Relaxed structures from a DFT study of gaseous Mn(O2CH)2; name: bis(formato)manganese

They can include metastable forms and fragments. An ion may have rearranged or come apart. Learned potentials proposed many of the starting structures.

The neutral form of Mn(O2CH)2 (2 C, 2 H, 1 Mn and 4 O atoms, sextet), relaxed in ωB97X-D3(BJ):
9
pbc="F F F"
Mn -0.001 0.001 -0.005
O 0.749 -1.91 0.502
C 0.143 -2.369 -0.507
O -0.536 -1.614 -1.259
H 0.209 -3.441 -0.735
O 0.785 1.95 -0.238
C -0.143 2.368 0.509
O -0.999 1.575 0.991
H -0.207 3.439 0.743

The cation of Mn(O2CH)2 (2 C, 2 H, 1 Mn and 4 O atoms, charge +1, quintet), relaxed in ωB97X-D3(BJ):
9
pbc="F F F"
Mn -0.001 0 0
O 1.145 -1.537 -0.081
C 0.14 -2.223 -0.468
O -0.95 -1.567 -0.573
H 0.208 -3.291 -0.691
O 0.949 1.565 0.573
C -0.14 2.223 0.468
O -1.145 1.538 0.082
H -0.206 3.291 0.691

The anion of Mn(O2CH)2 (2 C, 2 H, 1 Mn and 4 O atoms, charge -1, septet), relaxed in ωB97X-D3(BJ):
9
pbc="F F F"
Mn -1.32 -0.022 -0.327
O 0.373 -1.003 -1.329
C 0.352 -1.984 -0.536
O -0.462 -2.107 0.402
H 1.107 -2.782 -0.693
O -0.293 2.09 -0.587
C -0.003 1.99 0.623
O -0.319 1.006 1.346
H 0.565 2.813 1.102
